Relaxed structures: P4/mmm CoPt(101) on P6/mmm HfB2(0001)

2 cells of CoPt(101) on 3 of HfB2(0001), with [11-1] along [1-100]; the film is strained by +2.8% and +1.5% in the plane and −2.4% along its normal. The learned potential PET-MAD placed the film on the substrate, for up to three pairs of terminations. DFT then relaxed up to 6 Å on each side of the interface, with the rest of the substrate held and the rest of the film rigid, and the same atoms of each slab alone.

The interface (24 B, 12 Co, 12 Hf and 12 Pt atoms), relaxed in r2SCAN+rVV10:
60
Lattice="0 5.4261 0 -4.6992 -2.7131 0 0 0 38.4" pbc="T T F"
B -4.696 -0.907 6.799
B -4.698 0.901 6.799
B -1.565 0.901 6.799
B -3.129 1.806 6.799
B -3.131 3.614 6.799
B -1.563 4.519 6.799
Hf -3.133 -0.002 8.403
Hf -1.567 2.711 8.403
Hf -0.001 5.424 8.403
B -4.699 0.902 10.15
B -1.566 0.903 10.15
B -3.133 1.806 10.151
B 0 1.807 10.151
B -3.132 3.616 10.15
B -1.566 4.52 10.151
Hf -3.133 0 11.872
Hf 0 0 11.872
Hf -1.566 2.713 11.872
B -3.133 -1.809 13.609
B -1.566 -0.904 13.609
B -1.566 0.904 13.609
B -3.133 1.809 13.609
B 0 1.809 13.609
B 0 3.617 13.609
Hf -3.133 0.002 15.328
Hf -0.002 -0.001 15.328
Hf -1.567 2.713 15.326
B -3.135 -1.808 17.05
B -1.568 -0.899 17.065
B -4.696 0.907 17.064
B -1.569 0.9 17.067
B -3.138 1.806 17.067
B -0.002 1.809 17.051
Hf -1.566 2.719 18.727
Hf -4.684 -2.682 18.768
Hf -3.157 -0.037 18.769
Pt -0.368 1.995 20.976
Pt -2.784 3.396 20.975
Co -2.712 0.694 21.192
Co -0.44 4.606 21.163
Co -3.526 -0.703 23.223
Pt -1.155 0.663 23.231
Pt -3.513 2.029 23.232
Co -1.2 3.323 23.222
Pt -1.967 -0.743 25.35
Pt -4.321 0.612 25.348
Co -4.321 -2.104 25.357
Co -1.981 1.958 25.369
Co -2.764 0.593 27.488
Pt -0.415 1.95 27.488
Pt -2.764 3.306 27.488
Co -0.415 4.663 27.488
Co -3.567 -0.796 29.605
Pt -1.217 0.56 29.605
Pt -3.567 1.917 29.605
Co -1.217 3.273 29.605
Co -4.369 -2.186 31.722
Pt -2.019 -0.829 31.722
Pt -4.369 0.527 31.722
Co -2.019 1.884 31.722

The strained slab of P4/mmm CoPt(101) alone (12 Co and 12 Pt atoms), relaxed in r2SCAN+rVV10:
24
Lattice="0 5.4261 0 -4.6992 -2.7131 0 0 0 24" pbc="T T F"
Co -2.765 0.653 6.728
Pt -0.357 2.076 6.669
Pt -2.7 3.44 6.666
Co -0.416 4.711 6.753
Co -3.544 -0.745 8.782
Pt -1.182 0.634 8.807
Pt -3.527 1.985 8.8
Co -1.201 3.308 8.792
Co -4.332 -2.117 10.918
Pt -1.987 -0.76 10.927
Pt -4.342 0.598 10.925
Co -1.994 1.944 10.937
Co -2.789 0.569 13.058
Pt -0.439 1.925 13.058
Pt -2.789 3.282 13.058
Co -0.439 4.638 13.058
Co -3.591 -0.821 15.176
Pt -1.241 0.536 15.176
Pt -3.591 1.893 15.176
Co -1.241 3.249 15.176
Co -4.393 -2.21 17.293
Pt -2.043 -0.853 17.293
Pt -4.393 0.503 17.293
Co -2.043 1.86 17.293

The interface (24 B, 12 Co, 12 Hf and 12 Pt atoms), relaxed in r2SCAN+rVV10:
60
Lattice="0 5.4261 0 -4.6992 -2.7131 0 0 0 38.4" pbc="T T F"
Hf -3.135 0.001 6.962
Hf -0.002 0.001 6.962
Hf -1.568 2.714 6.962
B -3.135 -1.81 8.677
B -1.569 -0.906 8.676
B -1.569 0.903 8.677
B -3.135 1.807 8.676
B -0.002 1.807 8.676
B -0.003 3.616 8.677
Hf -3.134 0 10.383
Hf -0.002 0 10.383
Hf -1.568 2.713 10.383
B -3.133 -1.809 12.117
B -1.566 -0.904 12.117
B -1.566 0.904 12.117
B -3.133 1.809 12.117
B 0 1.809 12.117
B 0 3.617 12.117
Hf -3.133 0 13.855
Hf 0 0 13.855
Hf -1.566 2.713 13.855
B -1.569 -0.906 15.574
B -1.57 0.902 15.574
B -3.132 1.804 15.574
B -0.003 1.805 15.574
B -3.134 3.612 15.574
B 0 3.614 15.574
Hf -3.143 -0.019 17.301
Hf -1.562 2.72 17.295
Hf -0.003 5.42 17.282
B -1.585 0.901 18.879
B -3.125 1.79 18.878
B -1.577 -0.895 19.051
B -4.684 0.899 19.05
B -0.033 1.786 19.058
B -3.134 3.576 19.058
Co -1.198 3.343 20.835
Co -3.509 -0.657 20.859
Pt -1.152 0.688 20.933
Pt -3.522 2.057 20.933
Pt -1.987 -0.742 23.016
Pt -4.34 0.617 23.016
Co -4.333 -2.085 23.079
Co -1.989 1.971 23.051
Co -0.428 4.677 25.132
Co -2.794 0.578 25.164
Pt -0.44 1.959 25.177
Pt -2.778 3.307 25.176
Co -3.592 -0.802 27.303
Pt -1.242 0.555 27.303
Pt -3.592 1.911 27.303
Co -1.242 3.268 27.303
Co -4.394 -2.191 29.42
Pt -2.044 -0.835 29.42
Pt -4.394 0.522 29.42
Co -2.044 1.879 29.42
Co -2.846 0.489 31.537
Pt -0.497 1.846 31.537
Pt -2.846 3.202 31.537
Co -0.497 4.559 31.537
